Relaxed structures from a DFT study of As on Re's site at the I2 stacking fault on (0001) in Re (P63/mmc)

They can include metastable forms and reference structures, such as a clean host or a free molecule. Learned potentials proposed many of the starting structures, and made any amorphous part.

A guest at one site (AsRe143), relaxed in r2SCAN:
144
Lattice="8.2762 -4.7783 0 0 9.5565 0 -1.3794 -0.7964 26.7764" pbc="T T T"
Re 6.898 -3.981 2.211
Re 2.759 -1.593 2.214
Re 4.136 0.797 2.212
Re 6.896 0.796 2.213
Re 0 3.186 2.214
Re 2.758 3.184 2.212
Re 4.137 5.574 2.213
Re 0.001 7.964 2.211
Re 5.517 -1.594 2.252
Re 1.379 0.796 2.267
Re 5.518 3.186 2.255
Re 1.378 5.575 2.252
Re 6.904 -2.39 4.447
Re 5.519 0.009 4.448
Re 4.138 2.389 4.449
Re 6.908 2.389 4.449
Re 2.767 4.775 4.448
Re 5.523 4.788 4.449
Re 1.382 7.174 4.447
Re 4.134 -2.388 4.452
Re -0.004 -0.002 4.451
Re 2.769 -0.001 4.451
Re 1.384 2.398 4.451
Re -0.001 4.774 4.452
Re 1.378 0.796 6.645
Re 6.896 -3.985 6.724
Re 2.764 -1.593 6.722
Re 5.524 -1.597 6.656
Re 4.14 0.791 6.722
Re 6.896 0.797 6.687
Re 0.002 3.19 6.722
Re 2.755 3.189 6.722
Re 5.512 3.182 6.654
Re 1.379 5.583 6.656
Re 4.138 5.573 6.687
Re -0.004 7.964 6.724
Re 4.16 -2.392 8.904
Re 6.904 -2.392 8.919
Re 0.002 0.001 8.866
Re 2.763 0 8.859
Re 5.534 -0.013 8.904
Re 1.382 2.393 8.859
Re 4.135 2.388 8.914
Re 6.88 2.387 8.904
Re 0.008 4.798 8.904
Re 2.756 4.799 8.904
Re 5.507 4.765 8.904
Re 1.381 7.175 8.919
Re 6.829 -3.982 11.14
Re 2.785 -1.648 11.141
Re 4.199 0.797 11.138
Re -0.035 3.236 11.141
Re 2.79 3.238 11.138
Re -0.034 7.905 11.14
Re 5.517 -1.594 11.18
As 1.383 0.798 11.162
Re 6.897 0.793 11.153
Re 5.511 3.182 11.182
Re 1.378 5.575 11.18
Re 4.135 5.576 11.153
Re 5.495 -3.179 13.385
Re 1.377 -0.841 13.447
Re 4.115 -0.782 13.366
Re 6.881 -0.785 13.385
Re -0.04 1.613 13.447
Re 5.539 1.598 13.384
Re 1.38 3.955 13.366
Re 4.153 3.998 13.384
Re 6.917 3.994 13.366
Re -0.005 6.349 13.385
Re 2.761 6.352 13.385
Re 2.8 1.617 13.458
Re 4.134 -2.389 15.613
Re 6.898 -2.396 15.608
Re -0.003 -0.002 15.622
Re 2.752 -0.003 15.631
Re 5.509 -0.006 15.621
Re 1.374 2.385 15.631
Re 4.13 2.384 15.604
Re 6.892 2.39 15.623
Re -0.002 4.774 15.613
Re 2.75 4.774 15.621
Re 5.515 4.773 15.623
Re 1.374 7.171 15.608
Re 5.515 -3.186 17.854
Re 1.378 -0.799 17.852
Re 4.143 -0.8 17.862
Re 6.899 -0.794 17.852
Re -0.003 1.593 17.852
Re 2.76 1.593 17.851
Re 5.516 1.592 17.855
Re 1.378 3.988 17.862
Re 4.137 3.981 17.855
Re 6.893 3.98 17.859
Re -0.002 6.369 17.854
Re 2.762 6.372 17.852
Re 4.134 -2.391 20.086
Re 6.892 -2.389 20.074
Re -0.003 -0.002 20.088
Re 2.756 -0.001 20.066
Re 5.514 -0.001 20.069
Re 1.377 2.387 20.066
Re 4.139 2.39 20.093
Re 6.896 2.388 20.069
Re -0.004 4.775 20.086
Re 2.756 4.776 20.069
Re 5.516 4.778 20.069
Re 1.377 7.164 20.074
Re 5.521 -3.185 22.311
Re 1.385 -0.796 22.315
Re 4.141 -0.792 22.31
Re 6.896 -0.797 22.313
Re 0.003 1.597 22.315
Re 2.759 1.593 22.315
Re 5.523 1.593 22.312
Re 1.385 3.982 22.31
Re 4.142 3.987 22.312
Re 6.897 3.982 22.312
Re 0.002 6.373 22.311
Re 2.758 6.371 22.313
Re 4.137 -2.39 24.521
Re 6.895 -2.39 24.548
Re -0.001 -0.001 24.518
Re 5.515 -0.001 24.548
Re 4.138 2.389 24.519
Re -0.002 4.778 24.521
Re 2.756 4.776 24.548
Re 1.378 7.167 24.548
Re 2.756 -0.001 24.552
Re 1.378 2.387 24.552
Re 6.896 2.388 24.552
Re 5.516 4.778 24.552
Re 2.766 -3.18 26.769
Re 5.517 -3.181 26.772
Re -1.371 -0.791 26.765
Re 1.379 -0.792 26.766
Re 4.143 -0.798 26.771
Re 0.004 1.59 26.766
Re 2.767 1.598 26.769
Re 5.518 1.597 26.77
Re -1.371 3.985 26.769
Re 1.381 3.987 26.771
Re 4.142 3.98 26.77
Re 0.004 6.368 26.772

A guest at one site (AsRe143), relaxed in r2SCAN:
144
Lattice="8.2762 -4.7783 0 0 9.5565 0 -1.3794 -0.7964 26.7764" pbc="T T T"
Re 4.141 -2.389 0.024
Re 0.002 0.001 0.038
Re 4.137 2.389 0.025
Re 0.001 4.781 0.024
Re 6.886 -3.978 2.225
Re 2.754 -1.592 2.221
Re 5.521 -1.591 2.226
Re 1.387 0.801 2.223
Re 4.136 0.789 2.226
Re 6.89 0.799 2.226
Re -0.002 3.181 2.221
Re 2.751 3.187 2.226
Re 5.519 3.186 2.22
Re 1.382 5.577 2.226
Re 4.137 5.567 2.226
Re -0.002 7.953 2.225
Re 4.129 -2.381 4.432
Re 0.001 0.001 4.361
Re 4.151 2.396 4.434
Re 0.002 4.766 4.432
Re 6.894 -2.39 4.488
Re 2.76 0.006 4.488
Re 5.519 0.002 4.464
Re 1.385 2.388 4.488
Re 6.903 2.388 4.488
Re 2.761 4.779 4.464
Re 5.52 4.784 4.488
Re 1.377 7.165 4.488
Re 6.898 -3.981 6.635
Re 1.381 0.797 6.637
Re 0.002 7.964 6.635
Re 2.766 -1.596 6.703
Re 5.512 -1.591 6.691
Re 4.143 0.8 6.69
Re 6.899 0.792 6.689
Re 0.001 3.194 6.703
Re 2.764 3.188 6.69
Re 5.511 3.182 6.703
Re 1.378 5.569 6.691
Re 4.135 5.579 6.689
Re 4.127 -2.378 8.919
Re 6.872 -2.376 8.897
As 0.001 0.001 8.92
Re 2.786 0.021 8.898
Re 5.522 0.002 8.908
Re 1.411 2.402 8.898
Re 4.157 2.4 8.918
Re 6.905 2.361 8.897
Re 0.004 4.763 8.919
Re 2.763 4.782 8.908
Re 5.497 4.799 8.897
Re 1.379 7.139 8.897
Re 2.745 -1.582 11.149
Re 0.002 3.168 11.149
Re 5.531 3.194 11.15
Re 6.862 -3.961 11.213
Re 5.512 -1.585 11.154
Re 1.417 0.818 11.213
Re 4.151 0.797 11.153
Re 6.893 0.786 11.153
Re 2.766 3.197 11.153
Re 1.383 5.566 11.154
Re 4.127 5.577 11.153
Re 0.001 7.923 11.213
Re 5.52 -3.188 13.366
Re 1.392 -0.802 13.401
Re 4.139 -0.802 13.369
Re 6.904 -0.795 13.359
Re 0.001 1.607 13.401
Re 2.758 1.593 13.356
Re 5.513 1.597 13.37
Re 1.375 3.985 13.369
Re 4.139 3.976 13.37
Re 6.887 3.976 13.385
Re -0.001 6.374 13.366
Re 2.764 6.376 13.359
Re 4.135 -2.391 15.64
Re 6.894 -2.388 15.629
Re -0.002 -0.001 15.636
Re 2.758 0.003 15.627
Re 5.517 -0.001 15.633
Re 1.381 2.387 15.627
Re 4.135 2.388 15.64
Re 6.897 2.39 15.627
Re -0.003 4.776 15.64
Re 2.758 4.779 15.633
Re 5.519 4.778 15.627
Re 1.379 7.164 15.629
Re 5.52 -3.187 17.835
Re 1.381 -0.797 17.832
Re 4.141 -0.797 17.835
Re 0 1.594 17.832
Re 5.516 1.592 17.832
Re 1.38 3.985 17.835
Re 4.137 3.981 17.832
Re 0 6.374 17.835
Re 6.898 -0.795 17.855
Re 2.756 1.591 17.861
Re 6.896 3.982 17.859
Re 2.76 6.371 17.855
Re 4.138 -2.389 20.082
Re 6.894 -2.395 20.084
Re 0.001 0 20.078
Re 2.755 -0.006 20.084
Re 5.511 0.001 20.085
Re 1.372 2.388 20.084
Re 4.14 2.39 20.081
Re 6.894 2.384 20.085
Re 0 4.778 20.082
Re 2.756 4.773 20.085
Re 5.512 4.778 20.085
Re 1.373 7.168 20.084
Re 5.518 -3.187 22.319
Re 1.379 -0.795 22.322
Re 4.139 -0.797 22.315
Re 6.898 -0.797 22.284
Re 0.001 1.592 22.322
Re 2.759 1.593 22.284
Re 5.517 1.593 22.32
Re 1.379 3.983 22.315
Re 4.139 3.981 22.32
Re 6.897 3.982 22.278
Re -0.001 6.372 22.319
Re 2.758 6.372 22.284
Re 4.13 -2.395 24.544
Re 6.893 -2.385 24.545
Re -0.008 -0.005 24.543
Re 2.756 0.003 24.541
Re 5.517 -0.005 24.542
Re 1.38 2.385 24.541
Re 4.129 2.384 24.548
Re 6.893 2.392 24.54
Re -0.009 4.774 24.544
Re 2.754 4.781 24.542
Re 5.518 4.773 24.54
Re 1.381 7.162 24.545
Re 5.52 -3.184 26.753
Re 1.382 -0.797 26.752
Re 4.14 -0.795 26.762
Re 0.001 1.595 26.752
Re 5.518 1.594 26.752
Re 1.381 3.983 26.762
Re 4.139 3.981 26.752
Re 0.002 6.372 26.753

A guest at one site (AsRe143), relaxed in r2SCAN:
144
Lattice="8.2762 -4.7783 0 0 9.5565 0 -1.3794 -0.7964 26.7764" pbc="T T T"
Re 5.525 -1.6 2.217
Re 1.376 0.794 2.155
Re 6.894 0.795 2.24
Re 5.504 3.178 2.216
Re 1.377 5.585 2.217
Re 4.135 5.573 2.24
Re 6.894 -3.99 2.262
Re 2.761 -1.591 2.261
Re 4.135 0.788 2.261
Re 0.003 3.187 2.261
Re 2.75 3.187 2.261
Re -0.009 7.965 2.262
Re -0.004 -0.003 4.405
Re 2.762 -0.001 4.406
Re 1.38 2.392 4.406
Re 4.147 -2.394 4.451
Re 6.894 -2.387 4.469
Re 5.527 -0.004 4.453
Re 4.143 2.392 4.469
Re 6.889 2.384 4.452
Re 0 4.788 4.451
Re 2.76 4.789 4.453
Re 5.509 4.774 4.452
Re 1.38 7.163 4.469
Re 6.865 -4.005 6.688
Re 2.791 -1.608 6.688
Re 5.538 -1.607 6.7
As 1.379 0.796 6.664
Re 4.166 0.773 6.689
Re 6.895 0.795 6.692
Re 0.003 3.222 6.688
Re 2.752 3.221 6.689
Re 5.494 3.172 6.701
Re 1.377 5.599 6.7
Re 4.136 5.574 6.692
Re -0.036 7.948 6.688
Re 4.142 -2.39 8.907
Re 6.898 -2.387 8.9
Re 0.002 0.001 8.943
Re 2.761 0.002 8.946
Re 5.524 0.001 8.908
Re 1.382 2.39 8.946
Re 4.143 2.392 8.901
Re 6.897 2.387 8.907
Re 0.001 4.782 8.907
Re 2.763 4.783 8.908
Re 5.516 4.779 8.907
Re 1.382 7.168 8.9
Re 6.903 -3.992 11.13
Re 2.763 -1.582 11.13
Re 4.131 0.787 11.131
Re 0.012 3.184 11.13
Re 2.747 3.184 11.131
Re -0.006 7.974 11.13
Re 5.536 -1.603 11.16
Re 1.38 0.797 11.223
Re 6.897 0.797 11.153
Re 5.499 3.175 11.159
Re 1.38 5.596 11.16
Re 4.138 5.575 11.153
Re 5.516 -3.187 13.383
Re 1.378 -0.805 13.381
Re 4.14 -0.798 13.374
Re 6.898 -0.794 13.381
Re -0.008 1.596 13.381
Re 2.767 1.598 13.384
Re 5.518 1.591 13.382
Re 1.379 3.984 13.374
Re 4.137 3.984 13.382
Re 6.895 3.981 13.373
Re -0.002 6.371 13.383
Re 2.761 6.371 13.381
Re 4.136 -2.39 15.63
Re 6.891 -2.387 15.627
Re -0.001 0 15.627
Re 2.756 0 15.617
Re 5.514 -0.002 15.621
Re 1.378 2.387 15.617
Re 4.141 2.391 15.637
Re 6.895 2.389 15.621
Re -0.002 4.777 15.63
Re 2.755 4.777 15.621
Re 5.517 4.777 15.621
Re 1.378 7.162 15.627
Re 5.52 -3.185 17.843
Re 1.382 -0.796 17.845
Re 4.14 -0.793 17.846
Re 6.899 -0.796 17.846
Re 0.002 1.595 17.845
Re 2.76 1.593 17.846
Re 5.521 1.593 17.844
Re 1.383 3.982 17.846
Re 4.14 3.985 17.844
Re 6.897 3.982 17.849
Re 0.002 6.374 17.843
Re 2.76 6.373 17.846
Re 4.139 -2.39 20.069
Re 6.897 -2.39 20.088
Re 0 0 20.063
Re 2.758 -0.001 20.09
Re 5.517 -0.002 20.085
Re 1.378 2.389 20.09
Re 4.137 2.389 20.067
Re 6.895 2.388 20.09
Re -0.001 4.78 20.069
Re 2.757 4.778 20.085
Re 5.516 4.777 20.09
Re 1.378 7.168 20.088
Re 5.517 -3.182 22.312
Re 1.379 -0.792 22.305
Re 4.142 -0.798 22.307
Re 6.903 -0.793 22.306
Re 0.004 1.591 22.305
Re 2.765 1.596 22.307
Re 5.517 1.595 22.308
Re 1.38 3.986 22.307
Re 4.14 3.98 22.308
Re 6.902 3.985 22.301
Re 0.003 6.369 22.312
Re 2.765 6.375 22.306
Re 6.893 -2.391 24.534
Re 2.757 0 24.533
Re 5.515 -0.003 24.539
Re 1.379 2.387 24.533
Re 6.895 2.387 24.533
Re 2.755 4.777 24.539
Re 5.515 4.777 24.533
Re 1.376 7.165 24.534
Re 4.134 -2.391 24.568
Re -0.003 -0.002 24.581
Re 4.137 2.388 24.569
Re -0.003 4.776 24.568
Re 5.521 -3.186 26.762
Re 1.388 -0.798 26.768
Re 4.14 -0.79 26.766
Re 6.894 -0.799 26.769
Re 0.003 1.601 26.768
Re 2.758 1.592 26.766
Re 5.524 1.592 26.766
Re 1.386 3.98 26.766
Re 4.141 3.988 26.766
Re 6.893 3.98 26.77
Re 0.002 6.374 26.762
Re 2.755 6.37 26.769

A guest at one site (AsRe143), relaxed in r2SCAN:
144
Lattice="8.2762 -4.7783 0 0 9.5565 0 -1.3794 -0.7964 26.7764" pbc="T T T"
Re 6.897 -2.387 0.009
Re 4.143 2.392 0.007
Re 1.382 7.166 0.009
Re 6.866 -4.01 2.23
Re 2.791 -1.605 2.23
Re 5.537 -1.607 2.226
As 1.382 0.798 2.211
Re 4.162 0.769 2.23
Re 6.896 0.793 2.229
Re 0.006 3.22 2.23
Re 2.747 3.22 2.23
Re 5.491 3.17 2.226
Re 1.377 5.599 2.226
Re 4.135 5.575 2.229
Re -0.04 7.951 2.23
Re 6.896 -2.387 4.442
Re 4.145 2.393 4.444
Re 1.381 7.165 4.442
Re 4.145 -2.391 4.454
Re 0.002 0.001 4.494
Re 2.758 0.003 4.497
Re 5.525 -0.003 4.453
Re 1.382 2.387 4.497
Re 6.893 2.386 4.454
Re 0.002 4.786 4.454
Re 2.76 4.786 4.453
Re 5.513 4.776 4.454
Re 6.895 -3.992 6.656
Re 2.765 -1.59 6.656
Re 5.529 -1.6 6.699
Re 4.137 0.786 6.658
Re 6.897 0.796 6.68
Re 0.005 3.189 6.656
Re 2.749 3.19 6.658
Re 5.502 3.177 6.699
Re 1.379 5.589 6.699
Re 4.138 5.575 6.68
Re -0.01 7.968 6.656
Re 1.378 0.796 6.773
Re 4.136 -2.39 8.909
Re 6.901 -2.389 8.91
Re -0.005 -0.003 8.911
Re 2.767 -0.002 8.911
Re 5.518 0.006 8.909
Re 1.382 2.398 8.911
Re 4.139 2.39 8.911
Re 6.904 2.389 8.909
Re -0.001 4.777 8.909
Re 2.764 4.776 8.909
Re 5.521 4.785 8.909
Re 1.382 7.171 8.91
Re 5.517 -1.592 11.136
Re 1.38 0.797 11.127
Re 5.518 3.186 11.137
Re 1.38 5.574 11.136
Re 6.895 -3.983 11.165
Re 2.76 -1.594 11.167
Re 4.14 0.798 11.165
Re 6.897 0.795 11.157
Re -0.001 3.187 11.167
Re 2.761 3.187 11.165
Re 4.137 5.575 11.157
Re -0.002 7.962 11.165
Re 5.517 -3.183 13.372
Re 1.379 -0.794 13.377
Re 4.14 -0.796 13.378
Re 6.895 -0.799 13.377
Re 0.002 1.591 13.377
Re 2.759 1.593 13.378
Re 5.519 1.595 13.375
Re 1.381 3.984 13.378
Re 4.141 3.983 13.375
Re 6.894 3.98 13.38
Re 0.002 6.369 13.372
Re 2.756 6.371 13.377
Re 4.137 -2.391 15.625
Re 6.897 -2.391 15.632
Re -0.002 -0.001 15.62
Re 2.758 -0.002 15.634
Re 5.516 0.001 15.63
Re 1.377 2.39 15.634
Re 4.135 2.387 15.623
Re 6.896 2.387 15.634
Re -0.002 4.779 15.625
Re 2.758 4.777 15.63
Re 5.515 4.778 15.634
Re 1.378 7.169 15.632
Re 5.518 -3.183 17.847
Re 1.379 -0.793 17.841
Re 4.142 -0.797 17.843
Re 6.9 -0.795 17.841
Re 0.003 1.591 17.841
Re 2.762 1.595 17.844
Re 5.517 1.594 17.843
Re 1.38 3.985 17.843
Re 4.139 3.981 17.843
Re 6.899 3.983 17.837
Re 0.003 6.37 17.847
Re 2.762 6.373 17.841
Re 4.135 -2.39 20.099
Re 6.895 -2.39 20.077
Re -0.001 -0.001 20.114
Re 2.758 0.001 20.076
Re 5.517 -0.001 20.082
Re 1.38 2.389 20.076
Re 4.137 2.388 20.1
Re 6.896 2.389 20.077
Re -0.002 4.776 20.099
Re 2.757 4.778 20.082
Re 5.516 4.778 20.077
Re 1.377 7.166 20.077
Re 5.52 -3.185 22.299
Re 1.386 -0.797 22.307
Re 4.139 -0.792 22.305
Re 6.895 -0.799 22.308
Re 0.003 1.599 22.307
Re 2.76 1.594 22.303
Re 5.524 1.592 22.305
Re 1.384 3.981 22.305
Re 4.141 3.988 22.305
Re 6.894 3.98 22.309
Re 0.002 6.373 22.299
Re 2.756 6.371 22.308
Re 4.146 -2.397 24.54
Re -0.002 -0.001 24.478
Re 4.124 2.381 24.54
Re -0.003 4.789 24.54
Re 6.899 -2.389 24.573
Re 2.755 -0.009 24.573
Re 5.515 -0.002 24.551
Re 1.37 2.391 24.573
Re 6.887 2.392 24.574
Re 2.755 4.777 24.551
Re 5.515 4.769 24.574
Re 1.381 7.169 24.573
Re 1.385 -0.797 26.722
Re 0.002 1.597 26.722
Re 6.892 3.979 26.724
Re 2.766 -3.189 26.767
Re 4.147 -0.799 26.769
Re 5.513 1.587 26.768
Re -1.379 3.99 26.767
Re 1.382 3.991 26.769
Re 4.131 3.981 26.768

A guest at one site (AsRe143), relaxed in r2SCAN:
144
Lattice="8.2762 -4.7783 0 0 9.5565 0 -1.3794 -0.7964 26.7764" pbc="T T T"
Re 4.12 -2.375 -0.002
Re 4.164 2.404 -0.002
Re 0.003 4.756 -0.002
As 8.274 4.777 0.013
Re 2.758 -1.594 2.21
Re 5.511 -1.588 2.229
Re 4.146 0.797 2.227
Re 6.895 0.788 2.227
Re -0.002 3.185 2.21
Re 2.764 3.192 2.227
Re 5.515 3.184 2.214
Re 1.38 5.567 2.229
Re 4.13 5.577 2.227
Re 6.892 -3.981 2.277
Re 1.386 0.8 2.275
Re -0.002 7.959 2.277
Re 6.894 -2.391 4.427
Re 2.761 0.009 4.426
Re 5.52 0.001 4.448
Re 1.388 2.386 4.426
Re 6.905 2.387 4.427
Re 2.761 4.78 4.448
Re 5.52 4.786 4.427
Re 1.376 7.166 4.427
Re 4.129 -2.382 4.454
Re 0 0 4.512
Re 4.151 2.397 4.453
Re 0.002 4.767 4.454
Re 6.893 -3.98 6.691
Re 2.759 -1.593 6.7
Re 5.52 -1.592 6.69
Re 1.382 0.798 6.688
Re 4.137 0.793 6.693
Re 6.895 0.799 6.692
Re 0 3.186 6.7
Re 2.755 3.186 6.693
Re 5.516 3.185 6.696
Re 1.382 5.577 6.69
Re 4.139 5.572 6.692
Re 0 7.96 6.691
Re 4.14 -2.388 8.895
Re 6.899 -2.386 8.908
Re 0.001 0.001 8.884
Re 2.761 0.001 8.909
Re 5.519 0.001 8.905
Re 1.381 2.39 8.909
Re 4.139 2.39 8.895
Re 6.897 2.391 8.909
Re 0.002 4.78 8.895
Re 2.76 4.78 8.905
Re 5.519 4.777 8.909
Re 1.383 7.168 8.908
Re 6.897 -3.981 11.161
Re 2.76 -1.591 11.155
Re 5.517 -1.595 11.16
Re 1.379 0.796 11.164
Re 4.139 0.795 11.159
Re 6.896 0.797 11.16
Re 0.002 3.186 11.155
Re 2.758 3.187 11.159
Re 5.513 3.183 11.155
Re 1.377 5.575 11.16
Re 4.139 5.574 11.16
Re 0.001 7.964 11.161
Re 5.519 -3.189 13.385
Re 1.38 -0.796 13.386
Re 4.138 -0.797 13.382
Re 6.896 -0.798 13.366
Re 0 1.593 13.386
Re 2.759 1.593 13.368
Re 5.518 1.592 13.384
Re 1.378 3.982 13.382
Re 4.138 3.982 13.384
Re 6.893 3.98 13.359
Re -0.002 6.374 13.385
Re 2.757 6.371 13.366
Re 4.133 -2.393 15.626
Re 6.893 -2.387 15.628
Re -0.005 -0.003 15.624
Re 2.756 0.001 15.626
Re 5.517 -0.003 15.627
Re 1.379 2.386 15.626
Re 4.131 2.385 15.628
Re 6.894 2.392 15.623
Re -0.005 4.776 15.626
Re 2.756 4.779 15.627
Re 5.518 4.774 15.623
Re 1.379 7.163 15.628
Re 5.52 -3.184 17.833
Re 1.38 -0.796 17.833
Re 4.139 -0.796 17.843
Re 0.001 1.594 17.833
Re 5.517 1.593 17.834
Re 1.38 3.983 17.843
Re 4.138 3.981 17.834
Re 0.002 6.372 17.833
Re 6.897 -0.796 17.871
Re 2.758 1.593 17.87
Re 6.897 3.982 17.887
Re 2.76 6.371 17.871
Re 4.142 -2.388 20.08
Re 6.894 -2.394 20.077
Re 0.007 0.004 20.081
Re 2.755 -0.008 20.079
Re 5.511 0.003 20.078
Re 1.371 2.39 20.079
Re 4.139 2.39 20.078
Re 6.895 2.381 20.08
Re 0.003 4.781 20.08
Re 2.758 4.771 20.078
Re 5.509 4.781 20.08
Re 1.374 7.168 20.077
Re 6.897 3.982 22.223
Re 5.514 -3.188 22.343
Re 1.38 -0.787 22.344
Re 4.14 -0.796 22.32
Re 6.897 -0.81 22.293
Re 0.009 1.589 22.344
Re 2.773 1.601 22.294
Re 5.526 1.59 22.343
Re 1.381 3.983 22.32
Re 4.14 3.991 22.343
Re -0.004 6.369 22.343
Re 2.747 6.378 22.293
Re 4.13 -2.387 24.54
Re -0.002 -0.001 24.504
Re 2.763 0.002 24.543
Re 5.516 -0.008 24.544
Re 1.383 2.392 24.543
Re 6.894 2.391 24.5
Re -0.002 4.77 24.54
Re 2.751 4.781 24.544
Re 5.518 4.775 24.5
Re 6.894 -2.386 24.556
Re 4.13 2.385 24.552
Re 1.381 7.164 24.556
Re 5.486 -3.173 26.764
Re 1.41 -0.768 26.765
Re 4.142 -0.797 26.766
Re 0.04 1.605 26.765
Re 5.53 1.559 26.764
Re 1.381 3.986 26.766
Re 4.115 4.01 26.764
Re -0.005 6.337 26.764
